Relaxed surfaces of Cu2GeS3 (Imm2)

Miller indices refer to the conventional cell with roughly a = 3.7 Å, b = 11.1 Å, c = 5.3 Å. A slab's termination, or an adsorbate's site, needn't be the most stable one. Unless it was free, the lattice is the bulk crystal's, which may come from another functional.

A (010) slab (6 Cu, 3 Ge and 9 S atoms), relaxed in r2SCAN:
18
Lattice="3.7497 0 0 0 5.2755 0 0 0 28.968" pbc="T T F"
S 0 1.333 7.021
Cu 1.875 2.382 7.598
Ge 0 0.23 8.907
S 1.875 4.085 8.97
S 0 1.385 10.804
Cu 1.875 2.664 10.784
Cu 0 0.022 12.629
S 1.875 4.014 12.624
S 0 1.387 14.484
Ge 1.875 2.815 14.484
Cu 0 0.022 16.339
S 1.875 4.014 16.344
S 0 1.385 18.164
Cu 1.875 2.664 18.184
S 1.875 4.085 19.998
Ge 0 0.23 20.061
Cu 1.875 2.382 21.37
S 0 1.333 21.947

A (101) slab (10 Cu, 5 Ge and 15 S atoms), relaxed in r2SCAN with the first 6 atoms held:
30
Lattice="6.4258 0 0 -3.1661 5.5916 0 0 0 27.1573" pbc="T T F"
Cu 2.157 0.026 13.183
Cu -1.04 1.89 13.183
Ge 2.123 3.641 13.275
S 3.242 1.863 13.966
S 0.024 3.739 13.966
S 3.257 5.587 13.975
Ge 0.079 0.135 6.665
Cu 3.34 2.001 7.72
Cu 0.096 3.892 7.72
S 4.454 0.121 7.785
S -2.089 3.935 7.785
S 1.14 1.956 7.994
Cu 4.316 0.032 10.057
Cu -2.099 3.772 10.057
Ge 1.046 1.794 10.257
S 2.175 0.007 10.92
S -1.066 1.897 10.92
S 2.185 3.749 10.942
Cu 3.24 1.833 16.239
Cu -0.001 3.723 16.239
Ge 3.195 5.482 16.338
S 1.04 1.784 16.982
S 4.299 3.676 17.015
S 1.08 5.552 17.015
Cu 4.261 3.629 19.348
Cu 1.059 5.496 19.348
Ge 1.014 1.739 19.415
S 5.318 1.757 20.044
S 2.079 3.566 20.027
S -1.091 5.494 20.044

A (011) slab (12 Cu, 6 Ge and 18 S atoms), relaxed in r2SCAN with the first 16 atoms held:
36
Lattice="6.4258 0 0 -2.1881 7.1731 0 0 0 28.4349" pbc="T T F"
Cu 5.363 1.636 11.835
Cu 4.269 5.222 11.835
S 1.097 2.295 12.276
S 0.003 5.881 12.276
Ge 2.231 0.681 13.567
Ge 1.137 4.267 13.567
S 4.33 1.321 13.845
S 3.236 4.907 13.845
Cu 4.3 3.272 15.012
Cu 3.206 6.858 15.012
S 1.111 0.339 15.444
S 0.017 3.926 15.444
Cu 1.102 2.296 16.6
Cu 0.008 5.883 16.6
S 3.262 2.955 17.041
S 2.168 6.542 17.041
S 5.502 1.677 7.436
S 4.305 5.216 7.506
Cu 3.541 1.081 7.95
Ge 4.233 7.105 8.739
Ge -0.978 3.697 8.784
S 1.117 4.261 8.956
S 2.021 0.632 9.33
Cu 2.135 2.726 10.233
Cu 1.065 6.111 10.217
S 4.307 3.272 10.662
S 3.166 6.847 10.678
Ge 4.347 1.341 18.348
Ge 3.259 4.9 18.345
S 0.029 1.973 18.622
S -1.053 5.558 18.623
Cu 1.404 0.423 19.353
Cu 0.316 4.025 19.359
S 3.253 1.227 20.29
S 2.299 4.386 20.293
Cu 1.612 6.371 20.463

A (100) slab (12 Cu, 6 Ge and 18 S atoms), relaxed in r2SCAN:
36
Lattice="5.2755 0 0 0 11.1027 0 0 0 23.5142" pbc="T T F"
S 1.326 1.85 6.785
S 1.326 9.253 6.785
S 1.358 5.551 7.095
Cu 0.341 3.627 7.641
Cu 0.341 7.475 7.641
Ge 0.714 0 7.745
Cu 2.336 1.803 8.824
Ge 2.702 5.551 8.811
Cu 2.336 9.299 8.824
S 3.834 3.625 8.946
S 3.834 7.478 8.946
S 4.079 0 9.035
Cu 5.238 3.667 10.74
Cu 5.238 7.435 10.74
S 1.306 5.551 10.752
S 1.335 1.834 10.861
S 1.335 9.269 10.861
Ge 0.081 0 10.964
Ge 2.719 5.551 12.55
S 3.973 3.718 12.653
S 3.973 7.385 12.653
S 3.944 0 12.762
Cu 2.6 1.884 12.774
Cu 2.6 9.219 12.774
S 1.441 5.551 14.48
S 1.197 1.926 14.568
S 1.197 9.176 14.568
Ge 0.065 0 14.703
Cu 4.974 3.748 14.69
Cu 4.974 7.355 14.69
Ge 3.351 5.551 15.769
Cu 2.979 1.924 15.873
Cu 2.979 9.179 15.873
S 3.996 0 16.419
S 3.964 3.702 16.73
S 3.964 7.401 16.73
